Relaxed structures from a DFT study of an adlayer of NO on N-terminated ε-TaN(10-11)

They can include metastable forms and reference structures, such as a clean host or a free molecule. Learned potentials proposed many of the starting structures, and made any amorphous part.

A slab (N49OTa48), relaxed in rev-vdW-DF2 with the first 56 atoms held:
98
Lattice="10.7408 0 0 0 10.4199 0 0 0 25" pbc="T T F"
N 3.712 1.023 6
N 9.083 3.628 6
N 3.712 6.233 6
N 9.083 8.838 6
Ta 5.541 0 6.553
Ta 0.17 2.605 6.553
Ta 5.541 5.21 6.553
Ta 0.17 7.815 6.553
Ta 2.224 0 6.961
N 7.594 0.559 6.961
Ta 7.594 2.605 6.961
N 2.224 3.164 6.961
Ta 2.224 5.21 6.961
N 7.594 5.769 6.961
Ta 7.594 7.815 6.961
N 2.224 8.374 6.961
Ta 9.648 0 7.369
Ta 4.277 2.605 7.369
Ta 9.648 5.21 7.369
Ta 4.277 7.815 7.369
N 0.735 1.023 7.922
N 6.106 3.628 7.922
N 0.735 6.233 7.922
N 6.106 8.838 7.922
N 5.292 1.023 8.447
N 10.662 3.628 8.447
N 5.292 6.233 8.447
N 10.662 8.838 8.447
Ta 7.12 0 9
Ta 1.75 2.605 9
Ta 7.12 5.21 9
Ta 1.75 7.815 9
Ta 3.803 0 9.408
N 9.174 0.559 9.408
Ta 9.174 2.605 9.408
N 3.803 3.164 9.408
Ta 3.803 5.21 9.408
N 9.174 5.769 9.408
Ta 9.174 7.815 9.408
N 3.803 8.374 9.408
Ta 0.486 0 9.816
Ta 5.857 2.605 9.816
Ta 0.486 5.21 9.816
Ta 5.857 7.815 9.816
N 2.315 1.023 10.369
N 7.685 3.628 10.369
N 2.315 6.233 10.369
N 7.685 8.838 10.369
N 6.872 1.023 10.894
N 1.501 3.628 10.894
N 6.872 6.233 10.894
N 1.501 8.838 10.894
Ta 8.7 0 11.447
Ta 3.33 2.605 11.447
Ta 8.7 5.21 11.447
Ta 3.33 7.815 11.447
Ta 0.029 2.577 11.849
Ta 5.384 10.415 11.841
N 0.01 0.536 11.858
N 5.384 3.171 11.862
Ta 5.382 5.208 11.853
N 0.009 5.762 11.856
Ta 0.01 7.804 11.861
N 5.384 8.375 11.855
Ta 7.44 2.617 12.277
Ta 2.058 5.205 12.273
Ta 7.439 7.82 12.269
Ta 2.064 10.415 12.261
N 3.903 1.027 12.794
N 9.294 3.613 12.802
N 3.9 6.237 12.8
N 9.245 8.837 12.807
N 8.415 1.002 13.319
N 3.05 3.607 13.34
N 8.435 6.188 13.321
N 3.039 8.821 13.329
Ta 4.986 2.647 13.942
Ta 10.35 5.162 13.927
Ta 4.979 7.844 13.938
Ta 10.336 10.387 13.929
Ta 6.853 0.023 14.254
N 1.626 0.56 14.313
Ta 1.508 2.568 14.251
N 1.62 5.805 14.338
Ta 1.483 7.827 14.258
N 6.955 8.454 14.273
N 7.038 3.228 14.359
Ta 6.917 5.26 14.41
Ta 3.723 0.046 14.593
Ta 9.11 2.573 14.604
Ta 3.735 5.26 14.606
Ta 8.99 7.745 14.695
N 10.732 8.753 15.143
N 5.362 0.989 15.159
N 0.013 3.496 15.158
N 5.324 6.241 15.192
O 9.6 6.061 15.707
N 8.125 6.291 15.883

A slab (N49OTa48), relaxed in rev-vdW-DF2 with the first 56 atoms held:
98
Lattice="10.7408 0 0 0 10.4199 0 0 0 25" pbc="T T F"
N 3.712 1.023 6
N 9.083 3.628 6
N 3.712 6.233 6
N 9.083 8.838 6
Ta 5.541 0 6.553
Ta 0.17 2.605 6.553
Ta 5.541 5.21 6.553
Ta 0.17 7.815 6.553
Ta 2.224 0 6.961
N 7.594 0.559 6.961
Ta 7.594 2.605 6.961
N 2.224 3.164 6.961
Ta 2.224 5.21 6.961
N 7.594 5.769 6.961
Ta 7.594 7.815 6.961
N 2.224 8.374 6.961
Ta 9.648 0 7.369
Ta 4.277 2.605 7.369
Ta 9.648 5.21 7.369
Ta 4.277 7.815 7.369
N 0.735 1.023 7.922
N 6.106 3.628 7.922
N 0.735 6.233 7.922
N 6.106 8.838 7.922
N 5.292 1.023 8.447
N 10.662 3.628 8.447
N 5.292 6.233 8.447
N 10.662 8.838 8.447
Ta 7.12 0 9
Ta 1.75 2.605 9
Ta 7.12 5.21 9
Ta 1.75 7.815 9
Ta 3.803 0 9.408
N 9.174 0.559 9.408
Ta 9.174 2.605 9.408
N 3.803 3.164 9.408
Ta 3.803 5.21 9.408
N 9.174 5.769 9.408
Ta 9.174 7.815 9.408
N 3.803 8.374 9.408
Ta 0.486 0 9.816
Ta 5.857 2.605 9.816
Ta 0.486 5.21 9.816
Ta 5.857 7.815 9.816
N 2.315 1.023 10.369
N 7.685 3.628 10.369
N 2.315 6.233 10.369
N 7.685 8.838 10.369
N 6.872 1.023 10.894
N 1.501 3.628 10.894
N 6.872 6.233 10.894
N 1.501 8.838 10.894
Ta 8.7 0 11.447
Ta 3.33 2.605 11.447
Ta 8.7 5.21 11.447
Ta 3.33 7.815 11.447
Ta 0.002 2.597 11.83
Ta 5.402 10.391 11.842
N 0.012 0.554 11.853
N 5.374 3.157 11.869
Ta 5.388 5.201 11.862
N 0.01 5.763 11.858
Ta 0.023 7.805 11.853
N 5.38 8.353 11.86
Ta 7.429 2.604 12.268
Ta 2.061 5.219 12.263
Ta 7.438 7.807 12.26
Ta 2.074 10.413 12.272
N 3.938 1.013 12.815
N 9.274 3.627 12.792
N 3.891 6.234 12.809
N 9.274 8.836 12.793
N 8.421 1.009 13.332
N 3.024 3.634 13.326
N 8.428 6.219 13.317
N 3.07 8.84 13.381
Ta 10.338 0.034 13.926
Ta 4.986 2.59 13.945
Ta 10.347 5.23 13.935
Ta 4.967 7.798 13.944
Ta 6.91 10.356 14.233
N 1.597 0.583 14.297
Ta 1.478 2.602 14.305
N 6.996 3.218 14.318
Ta 6.892 5.226 14.255
N 1.634 5.809 14.326
Ta 1.499 7.829 14.271
N 7.001 8.336 14.326
Ta 9.091 2.655 14.604
Ta 3.666 5.205 14.621
Ta 9.102 7.843 14.593
Ta 3.718 0.13 14.662
N 5.511 0.937 15.111
N 10.723 3.592 15.176
N 5.366 6.128 15.15
N 0.002 8.806 15.152
N 3.236 2.185 15.427
O 4.112 3.352 15.719

A slab (N49OTa48), relaxed in rev-vdW-DF2 with the first 56 atoms held:
98
Lattice="10.7408 0 0 0 10.4199 0 0 0 25" pbc="T T F"
N 3.712 1.023 6
N 9.083 3.628 6
N 3.712 6.233 6
N 9.083 8.838 6
Ta 5.541 0 6.553
Ta 0.17 2.605 6.553
Ta 5.541 5.21 6.553
Ta 0.17 7.815 6.553
Ta 2.224 0 6.961
N 7.594 0.559 6.961
Ta 7.594 2.605 6.961
N 2.224 3.164 6.961
Ta 2.224 5.21 6.961
N 7.594 5.769 6.961
Ta 7.594 7.815 6.961
N 2.224 8.374 6.961
Ta 9.648 0 7.369
Ta 4.277 2.605 7.369
Ta 9.648 5.21 7.369
Ta 4.277 7.815 7.369
N 0.735 1.023 7.922
N 6.106 3.628 7.922
N 0.735 6.233 7.922
N 6.106 8.838 7.922
N 5.292 1.023 8.447
N 10.662 3.628 8.447
N 5.292 6.233 8.447
N 10.662 8.838 8.447
Ta 7.12 0 9
Ta 1.75 2.605 9
Ta 7.12 5.21 9
Ta 1.75 7.815 9
Ta 3.803 0 9.408
N 9.174 0.559 9.408
Ta 9.174 2.605 9.408
N 3.803 3.164 9.408
Ta 3.803 5.21 9.408
N 9.174 5.769 9.408
Ta 9.174 7.815 9.408
N 3.803 8.374 9.408
Ta 0.486 0 9.816
Ta 5.857 2.605 9.816
Ta 0.486 5.21 9.816
Ta 5.857 7.815 9.816
N 2.315 1.023 10.369
N 7.685 3.628 10.369
N 2.315 6.233 10.369
N 7.685 8.838 10.369
N 6.872 1.023 10.894
N 1.501 3.628 10.894
N 6.872 6.233 10.894
N 1.501 8.838 10.894
Ta 8.7 0 11.447
Ta 3.33 2.605 11.447
Ta 8.7 5.21 11.447
Ta 3.33 7.815 11.447
Ta 0.013 7.81 11.84
Ta 5.398 10.395 11.849
N 0.012 0.563 11.858
Ta 0.014 2.602 11.855
N 5.375 3.156 11.861
Ta 5.383 5.196 11.864
N 0.013 5.769 11.858
N 5.382 8.356 11.851
Ta 2.069 0.008 12.275
Ta 7.421 2.602 12.275
Ta 2.068 5.217 12.269
Ta 7.437 7.81 12.259
N 3.921 1.011 12.811
N 9.268 3.631 12.8
N 3.884 6.232 12.804
N 9.273 8.842 12.793
N 8.419 1.007 13.335
N 3.048 3.589 13.319
N 8.414 6.214 13.327
N 3.04 8.814 13.316
Ta 10.351 0.038 13.937
Ta 10.355 5.244 13.94
Ta 4.974 7.797 13.915
Ta 4.961 2.564 13.979
Ta 6.879 10.383 14.248
N 1.652 0.613 14.343
N 6.994 3.204 14.339
Ta 6.863 5.226 14.258
N 1.597 5.853 14.286
Ta 1.478 7.839 14.256
N 7.003 8.376 14.309
Ta 1.516 2.625 14.36
Ta 9.103 2.651 14.6
Ta 9.095 7.857 14.592
Ta 3.744 10.378 14.605
Ta 3.662 5.165 14.691
N 5.378 6.185 15.129
N 5.385 0.868 15.167
N 10.703 3.621 15.181
N 10.729 8.808 15.159
N 4.246 3.522 15.696
O 2.769 3.636 15.862

A slab (N49OTa48), relaxed in rev-vdW-DF2 with the first 56 atoms held:
98
Lattice="10.7408 0 0 0 10.4199 0 0 0 25" pbc="T T F"
N 3.712 1.023 6
N 9.083 3.628 6
N 3.712 6.233 6
N 9.083 8.838 6
Ta 5.541 0 6.553
Ta 0.17 2.605 6.553
Ta 5.541 5.21 6.553
Ta 0.17 7.815 6.553
Ta 2.224 0 6.961
N 7.594 0.559 6.961
Ta 7.594 2.605 6.961
N 2.224 3.164 6.961
Ta 2.224 5.21 6.961
N 7.594 5.769 6.961
Ta 7.594 7.815 6.961
N 2.224 8.374 6.961
Ta 9.648 0 7.369
Ta 4.277 2.605 7.369
Ta 9.648 5.21 7.369
Ta 4.277 7.815 7.369
N 0.735 1.023 7.922
N 6.106 3.628 7.922
N 0.735 6.233 7.922
N 6.106 8.838 7.922
N 5.292 1.023 8.447
N 10.662 3.628 8.447
N 5.292 6.233 8.447
N 10.662 8.838 8.447
Ta 7.12 0 9
Ta 1.75 2.605 9
Ta 7.12 5.21 9
Ta 1.75 7.815 9
Ta 3.803 0 9.408
N 9.174 0.559 9.408
Ta 9.174 2.605 9.408
N 3.803 3.164 9.408
Ta 3.803 5.21 9.408
N 9.174 5.769 9.408
Ta 9.174 7.815 9.408
N 3.803 8.374 9.408
Ta 0.486 0 9.816
Ta 5.857 2.605 9.816
Ta 0.486 5.21 9.816
Ta 5.857 7.815 9.816
N 2.315 1.023 10.369
N 7.685 3.628 10.369
N 2.315 6.233 10.369
N 7.685 8.838 10.369
N 6.872 1.023 10.894
N 1.501 3.628 10.894
N 6.872 6.233 10.894
N 1.501 8.838 10.894
Ta 8.7 0 11.447
Ta 3.33 2.605 11.447
Ta 8.7 5.21 11.447
Ta 3.33 7.815 11.447
Ta 0.008 2.596 11.839
Ta 0.02 7.808 11.849
Ta 5.397 10.398 11.848
N 0.011 0.554 11.853
N 5.368 3.153 11.883
Ta 5.387 5.197 11.864
N 0.011 5.766 11.859
N 5.383 8.358 11.855
Ta 2.072 -0.001 12.272
Ta 7.421 2.602 12.272
Ta 2.067 5.226 12.265
Ta 7.441 7.807 12.256
N 3.928 1.021 12.831
N 9.272 3.627 12.794
N 3.892 6.243 12.787
N 9.274 8.838 12.792
N 8.423 1.007 13.335
N 3.014 3.638 13.323
N 8.428 6.217 13.322
N 3.057 8.824 13.343
Ta 10.347 0.038 13.928
Ta 10.357 5.235 13.937
Ta 4.976 7.809 13.925
Ta 4.977 2.596 14.005
Ta 6.902 10.364 14.237
N 1.632 0.582 14.322
Ta 1.472 2.597 14.299
N 6.995 3.202 14.322
Ta 6.886 5.223 14.253
N 1.636 5.832 14.326
Ta 1.476 7.838 14.27
N 7.008 8.354 14.314
Ta 9.094 2.65 14.598
Ta 9.1 7.845 14.591
Ta 3.755 10.407 14.617
Ta 3.667 5.2 14.652
N 5.451 0.889 15.137
N 5.375 6.155 15.128
N 10.732 3.591 15.168
N 10.73 8.815 15.16
O 3.248 2.359 15.485
N 4.176 3.506 15.714

A slab (N50O2Ta48), relaxed in rev-vdW-DF2 with the first 56 atoms held:
100
Lattice="10.7408 0 0 0 10.4199 0 0 0 25" pbc="T T F"
N 3.712 1.023 6
N 9.083 3.628 6
N 3.712 6.233 6
N 9.083 8.838 6
Ta 5.541 0 6.553
Ta 0.17 2.605 6.553
Ta 5.541 5.21 6.553
Ta 0.17 7.815 6.553
Ta 2.224 0 6.961
N 7.594 0.559 6.961
Ta 7.594 2.605 6.961
N 2.224 3.164 6.961
Ta 2.224 5.21 6.961
N 7.594 5.769 6.961
Ta 7.594 7.815 6.961
N 2.224 8.374 6.961
Ta 9.648 0 7.369
Ta 4.277 2.605 7.369
Ta 9.648 5.21 7.369
Ta 4.277 7.815 7.369
N 0.735 1.023 7.922
N 6.106 3.628 7.922
N 0.735 6.233 7.922
N 6.106 8.838 7.922
N 5.292 1.023 8.447
N 10.662 3.628 8.447
N 5.292 6.233 8.447
N 10.662 8.838 8.447
Ta 7.12 0 9
Ta 1.75 2.605 9
Ta 7.12 5.21 9
Ta 1.75 7.815 9
Ta 3.803 0 9.408
N 9.174 0.559 9.408
Ta 9.174 2.605 9.408
N 3.803 3.164 9.408
Ta 3.803 5.21 9.408
N 9.174 5.769 9.408
Ta 9.174 7.815 9.408
N 3.803 8.374 9.408
Ta 0.486 0 9.816
Ta 5.857 2.605 9.816
Ta 0.486 5.21 9.816
Ta 5.857 7.815 9.816
N 2.315 1.023 10.369
N 7.685 3.628 10.369
N 2.315 6.233 10.369
N 7.685 8.838 10.369
N 6.872 1.023 10.894
N 1.501 3.628 10.894
N 6.872 6.233 10.894
N 1.501 8.838 10.894
Ta 8.7 0 11.447
Ta 3.33 2.605 11.447
Ta 8.7 5.21 11.447
Ta 3.33 7.815 11.447
Ta 5.377 0.008 11.843
Ta 5.377 5.218 11.843
N 0.009 0.538 11.86
Ta 0.02 2.581 11.855
N 5.388 3.18 11.856
N 0.009 5.748 11.86
Ta 0.02 7.791 11.855
N 5.388 8.39 11.856
Ta 7.441 2.623 12.279
Ta 2.059 5.204 12.266
Ta 7.441 7.833 12.279
Ta 2.059 10.414 12.266
N 3.898 1.035 12.798
N 9.266 3.62 12.809
N 3.898 6.245 12.798
N 9.266 8.83 12.809
N 8.433 0.977 13.315
N 3.047 3.611 13.334
N 8.433 6.187 13.315
N 3.047 8.821 13.334
Ta 4.99 2.659 13.942
Ta 10.338 5.114 13.93
Ta 4.99 7.869 13.942
Ta 10.338 10.323 13.93
Ta 1.485 2.587 14.237
Ta 1.485 7.797 14.237
N 1.619 0.568 14.324
N 6.987 3.273 14.308
N 1.619 5.777 14.324
N 6.987 8.482 14.308
Ta 6.895 0.07 14.387
Ta 6.896 5.28 14.388
Ta 3.731 0.059 14.598
Ta 3.731 5.269 14.598
Ta 8.988 2.479 14.696
Ta 8.989 7.689 14.696
N 0 3.459 15.142
N 0 8.669 15.142
N 5.308 1.047 15.194
N 5.308 6.257 15.194
O 9.575 0.784 15.707
O 9.575 5.994 15.707
N 8.11 1.059 15.886
N 8.11 6.269 15.886

A slab (N50O2Ta48), relaxed in rev-vdW-DF2 with the first 56 atoms held:
100
Lattice="10.7408 0 0 0 10.4199 0 0 0 25" pbc="T T F"
N 3.712 1.023 6
N 9.083 3.628 6
N 3.712 6.233 6
N 9.083 8.838 6
Ta 5.541 0 6.553
Ta 0.17 2.605 6.553
Ta 5.541 5.21 6.553
Ta 0.17 7.815 6.553
Ta 2.224 0 6.961
N 7.594 0.559 6.961
Ta 7.594 2.605 6.961
N 2.224 3.164 6.961
Ta 2.224 5.21 6.961
N 7.594 5.769 6.961
Ta 7.594 7.815 6.961
N 2.224 8.374 6.961
Ta 9.648 0 7.369
Ta 4.277 2.605 7.369
Ta 9.648 5.21 7.369
Ta 4.277 7.815 7.369
N 0.735 1.023 7.922
N 6.106 3.628 7.922
N 0.735 6.233 7.922
N 6.106 8.838 7.922
N 5.292 1.023 8.447
N 10.662 3.628 8.447
N 5.292 6.233 8.447
N 10.662 8.838 8.447
Ta 7.12 0 9
Ta 1.75 2.605 9
Ta 7.12 5.21 9
Ta 1.75 7.815 9
Ta 3.803 0 9.408
N 9.174 0.559 9.408
Ta 9.174 2.605 9.408
N 3.803 3.164 9.408
Ta 3.803 5.21 9.408
N 9.174 5.769 9.408
Ta 9.174 7.815 9.408
N 3.803 8.374 9.408
Ta 0.486 0 9.816
Ta 5.857 2.605 9.816
Ta 0.486 5.21 9.816
Ta 5.857 7.815 9.816
N 2.315 1.023 10.369
N 7.685 3.628 10.369
N 2.315 6.233 10.369
N 7.685 8.838 10.369
N 6.872 1.023 10.894
N 1.501 3.628 10.894
N 6.872 6.233 10.894
N 1.501 8.838 10.894
Ta 8.7 0 11.447
Ta 3.33 2.605 11.447
Ta 8.7 5.21 11.447
Ta 3.33 7.815 11.447
Ta 0.026 7.794 11.831
Ta 5.379 10.398 11.826
N 0.009 0.566 11.873
Ta 0.009 2.607 11.861
N 5.38 3.16 11.855
Ta 5.385 5.204 11.862
N 0.015 5.756 11.859
N 5.383 8.354 11.853
Ta 2.063 0.011 12.276
Ta 7.423 2.611 12.268
Ta 2.075 5.208 12.263
Ta 7.443 7.809 12.267
N 3.923 1.009 12.794
N 9.259 3.633 12.814
N 3.873 6.233 12.807
N 9.308 8.836 12.815
N 8.402 1.028 13.323
N 3.079 3.59 13.314
N 3.052 8.822 13.315
N 8.438 6.242 13.371
Ta 4.979 2.552 13.924
Ta 10.333 5.197 13.948
Ta 4.955 7.796 13.92
Ta 10.365 0.002 13.951
Ta 1.525 7.774 14.217
N 1.652 0.634 14.347
N 6.996 3.207 14.34
Ta 6.861 5.236 14.26
N 1.582 5.78 14.269
N 6.962 8.373 14.29
Ta 6.861 10.388 14.286
Ta 1.576 2.664 14.394
Ta 9.043 2.607 14.63
Ta 3.73 10.408 14.61
Ta 3.629 5.139 14.694
Ta 9.082 7.956 14.657
N 5.368 6.165 15.138
N 0.129 8.756 15.117
N 5.36 0.896 15.181
N 10.695 3.563 15.18
N 8.605 10.002 15.427
O 9.477 0.744 15.725
O 4.254 3.465 15.707
N 2.783 3.672 15.881

A slab (N50O2Ta48), relaxed in rev-vdW-DF2 with the first 56 atoms held:
100
Lattice="10.7408 0 0 0 10.4199 0 0 0 25" pbc="T T F"
N 3.712 1.023 6
N 9.083 3.628 6
N 3.712 6.233 6
N 9.083 8.838 6
Ta 5.541 0 6.553
Ta 0.17 2.605 6.553
Ta 5.541 5.21 6.553
Ta 0.17 7.815 6.553
Ta 2.224 0 6.961
N 7.594 0.559 6.961
Ta 7.594 2.605 6.961
N 2.224 3.164 6.961
Ta 2.224 5.21 6.961
N 7.594 5.769 6.961
Ta 7.594 7.815 6.961
N 2.224 8.374 6.961
Ta 9.648 0 7.369
Ta 4.277 2.605 7.369
Ta 9.648 5.21 7.369
Ta 4.277 7.815 7.369
N 0.735 1.023 7.922
N 6.106 3.628 7.922
N 0.735 6.233 7.922
N 6.106 8.838 7.922
N 5.292 1.023 8.447
N 10.662 3.628 8.447
N 5.292 6.233 8.447
N 10.662 8.838 8.447
Ta 7.12 0 9
Ta 1.75 2.605 9
Ta 7.12 5.21 9
Ta 1.75 7.815 9
Ta 3.803 0 9.408
N 9.174 0.559 9.408
Ta 9.174 2.605 9.408
N 3.803 3.164 9.408
Ta 3.803 5.21 9.408
N 9.174 5.769 9.408
Ta 9.174 7.815 9.408
N 3.803 8.374 9.408
Ta 0.486 0 9.816
Ta 5.857 2.605 9.816
Ta 0.486 5.21 9.816
Ta 5.857 7.815 9.816
N 2.315 1.023 10.369
N 7.685 3.628 10.369
N 2.315 6.233 10.369
N 7.685 8.838 10.369
N 6.872 1.023 10.894
N 1.501 3.628 10.894
N 6.872 6.233 10.894
N 1.501 8.838 10.894
Ta 8.7 0 11.447
Ta 3.33 2.605 11.447
Ta 8.7 5.21 11.447
Ta 3.33 7.815 11.447
Ta 5.38 0.006 11.846
Ta 5.377 5.217 11.842
N 0.006 0.538 11.864
Ta 0.021 2.578 11.859
N 5.387 3.178 11.86
N 0.01 5.752 11.854
Ta 0.018 7.793 11.856
N 5.387 8.385 11.852
Ta 7.44 2.626 12.278
Ta 2.062 5.202 12.263
Ta 7.441 7.829 12.276
Ta 2.051 10.415 12.267
N 3.896 1.034 12.798
N 9.274 3.618 12.809
N 3.898 6.243 12.796
N 9.263 8.831 12.818
N 8.418 0.986 13.313
N 3.05 3.608 13.332
N 8.429 6.187 13.313
N 3.045 8.825 13.329
Ta 4.994 2.659 13.945
Ta 10.348 5.128 13.916
Ta 4.982 7.861 13.938
Ta 10.32 10.326 13.98
Ta 1.496 2.588 14.237
Ta 1.489 7.792 14.235
Ta 6.869 0.042 14.34
N 1.621 0.568 14.326
N 6.998 3.274 14.324
N 1.624 5.773 14.322
N 6.972 8.471 14.296
Ta 6.889 5.279 14.387
Ta 3.727 0.053 14.593
Ta 3.731 5.264 14.597
Ta 9.033 2.501 14.689
Ta 8.989 7.686 14.696
N 0.016 3.494 15.127
N 0.006 8.642 15.148
N 5.319 1.027 15.184
N 5.306 6.257 15.194
N 9.591 0.847 15.695
O 9.565 5.985 15.703
O 8.129 1.015 15.87
N 8.102 6.267 15.883

A slab (N50O2Ta48), relaxed in rev-vdW-DF2 with the first 56 atoms held:
100
Lattice="10.7408 0 0 0 10.4199 0 0 0 25" pbc="T T F"
N 3.712 1.023 6
N 9.083 3.628 6
N 3.712 6.233 6
N 9.083 8.838 6
Ta 5.541 0 6.553
Ta 0.17 2.605 6.553
Ta 5.541 5.21 6.553
Ta 0.17 7.815 6.553
Ta 2.224 0 6.961
N 7.594 0.559 6.961
Ta 7.594 2.605 6.961
N 2.224 3.164 6.961
Ta 2.224 5.21 6.961
N 7.594 5.769 6.961
Ta 7.594 7.815 6.961
N 2.224 8.374 6.961
Ta 9.648 0 7.369
Ta 4.277 2.605 7.369
Ta 9.648 5.21 7.369
Ta 4.277 7.815 7.369
N 0.735 1.023 7.922
N 6.106 3.628 7.922
N 0.735 6.233 7.922
N 6.106 8.838 7.922
N 5.292 1.023 8.447
N 10.662 3.628 8.447
N 5.292 6.233 8.447
N 10.662 8.838 8.447
Ta 7.12 0 9
Ta 1.75 2.605 9
Ta 7.12 5.21 9
Ta 1.75 7.815 9
Ta 3.803 0 9.408
N 9.174 0.559 9.408
Ta 9.174 2.605 9.408
N 3.803 3.164 9.408
Ta 3.803 5.21 9.408
N 9.174 5.769 9.408
Ta 9.174 7.815 9.408
N 3.803 8.374 9.408
Ta 0.486 0 9.816
Ta 5.857 2.605 9.816
Ta 0.486 5.21 9.816
Ta 5.857 7.815 9.816
N 2.315 1.023 10.369
N 7.685 3.628 10.369
N 2.315 6.233 10.369
N 7.685 8.838 10.369
N 6.872 1.023 10.894
N 1.501 3.628 10.894
N 6.872 6.233 10.894
N 1.501 8.838 10.894
Ta 8.7 0 11.447
Ta 3.33 2.605 11.447
Ta 8.7 5.21 11.447
Ta 3.33 7.815 11.447
N 0.014 0.544 11.845
Ta 0.007 2.586 11.825
Ta 5.396 10.399 11.83
N 5.377 3.167 11.868
Ta 5.382 5.21 11.865
N 0.005 5.764 11.86
Ta 0.017 7.805 11.865
N 5.385 8.36 11.861
Ta 7.432 2.613 12.273
Ta 2.046 5.218 12.27
Ta 7.444 7.816 12.263
Ta 2.076 10.413 12.264
N 3.937 1.019 12.813
N 9.29 3.616 12.803
N 3.887 6.238 12.814
N 9.253 8.838 12.802
N 8.42 1.006 13.31
N 3.03 3.637 13.321
N 8.433 6.199 13.312
N 3.072 8.845 13.368
Ta 4.989 2.602 13.946
Ta 4.971 7.804 13.949
Ta 10.334 10.414 13.906
Ta 10.33 5.163 13.977
Ta 6.894 10.381 14.218
N 1.598 0.558 14.284
Ta 1.491 2.57 14.282
N 7.01 3.229 14.333
Ta 6.917 5.24 14.343
N 1.63 5.816 14.341
Ta 1.501 7.845 14.261
N 6.965 8.39 14.281
Ta 9.103 2.581 14.61
Ta 3.669 5.208 14.626
Ta 3.716 0.137 14.656
Ta 9.041 7.771 14.688
N 5.498 0.945 15.117
N 0.013 8.806 15.123
N 10.731 3.476 15.189
N 5.332 6.151 15.172
N 3.236 2.188 15.423
O 4.11 3.35 15.721
N 9.632 6.134 15.691
O 8.16 6.236 15.863

A slab (N51O3Ta48), relaxed in rev-vdW-DF2 with the first 56 atoms held:
102
Lattice="10.7408 0 0 0 10.4199 0 0 0 25" pbc="T T F"
N 3.712 1.023 6
N 9.083 3.628 6
N 3.712 6.233 6
N 9.083 8.838 6
Ta 5.541 0 6.553
Ta 0.17 2.605 6.553
Ta 5.541 5.21 6.553
Ta 0.17 7.815 6.553
Ta 2.224 0 6.961
N 7.594 0.559 6.961
Ta 7.594 2.605 6.961
N 2.224 3.164 6.961
Ta 2.224 5.21 6.961
N 7.594 5.769 6.961
Ta 7.594 7.815 6.961
N 2.224 8.374 6.961
Ta 9.648 0 7.369
Ta 4.277 2.605 7.369
Ta 9.648 5.21 7.369
Ta 4.277 7.815 7.369
N 0.735 1.023 7.922
N 6.106 3.628 7.922
N 0.735 6.233 7.922
N 6.106 8.838 7.922
N 5.292 1.023 8.447
N 10.662 3.628 8.447
N 5.292 6.233 8.447
N 10.662 8.838 8.447
Ta 7.12 0 9
Ta 1.75 2.605 9
Ta 7.12 5.21 9
Ta 1.75 7.815 9
Ta 3.803 0 9.408
N 9.174 0.559 9.408
Ta 9.174 2.605 9.408
N 3.803 3.164 9.408
Ta 3.803 5.21 9.408
N 9.174 5.769 9.408
Ta 9.174 7.815 9.408
N 3.803 8.374 9.408
Ta 0.486 0 9.816
Ta 5.857 2.605 9.816
Ta 0.486 5.21 9.816
Ta 5.857 7.815 9.816
N 2.315 1.023 10.369
N 7.685 3.628 10.369
N 2.315 6.233 10.369
N 7.685 8.838 10.369
N 6.872 1.023 10.894
N 1.501 3.628 10.894
N 6.872 6.233 10.894
N 1.501 8.838 10.894
Ta 8.7 0 11.447
Ta 3.33 2.605 11.447
Ta 8.7 5.21 11.447
Ta 3.33 7.815 11.447
Ta 0.014 2.591 11.846
Ta 5.385 5.204 11.841
Ta 5.362 0.014 11.852
N 0.01 0.549 11.855
N 5.387 3.168 11.854
N 0.015 5.768 11.863
Ta 0.005 7.804 11.854
N 5.389 8.395 11.852
Ta 7.441 2.624 12.277
Ta 2.063 5.224 12.277
Ta 7.434 7.832 12.28
Ta 2.063 10.417 12.27
N 3.87 1.034 12.81
N 9.267 3.628 12.812
N 3.923 6.235 12.806
N 9.266 8.833 12.811
N 8.425 0.985 13.313
N 3.042 3.612 13.317
N 8.436 6.187 13.306
N 3.068 8.801 13.309
Ta 4.966 2.612 13.937
Ta 10.352 5.135 13.93
Ta 5.005 7.812 13.927
Ta 10.335 10.342 13.929
Ta 1.476 2.603 14.223
N 1.571 0.605 14.275
N 6.979 3.251 14.297
N 6.983 8.497 14.316
Ta 6.878 0.1 14.391
Ta 6.905 5.256 14.369
N 1.658 5.831 14.356
Ta 1.537 7.879 14.404
Ta 3.735 5.212 14.614
Ta 8.988 2.491 14.7
Ta 8.991 7.689 14.694
Ta 3.626 10.365 14.691
N 10.735 3.472 15.142
N 5.296 1.024 15.177
N 5.309 6.166 15.199
N 10.681 8.722 15.172
O 9.57 0.8 15.706
O 9.565 5.99 15.698
O 4.249 8.693 15.693
N 8.11 1.059 15.882
N 8.101 6.253 15.876
N 2.776 8.851 15.865
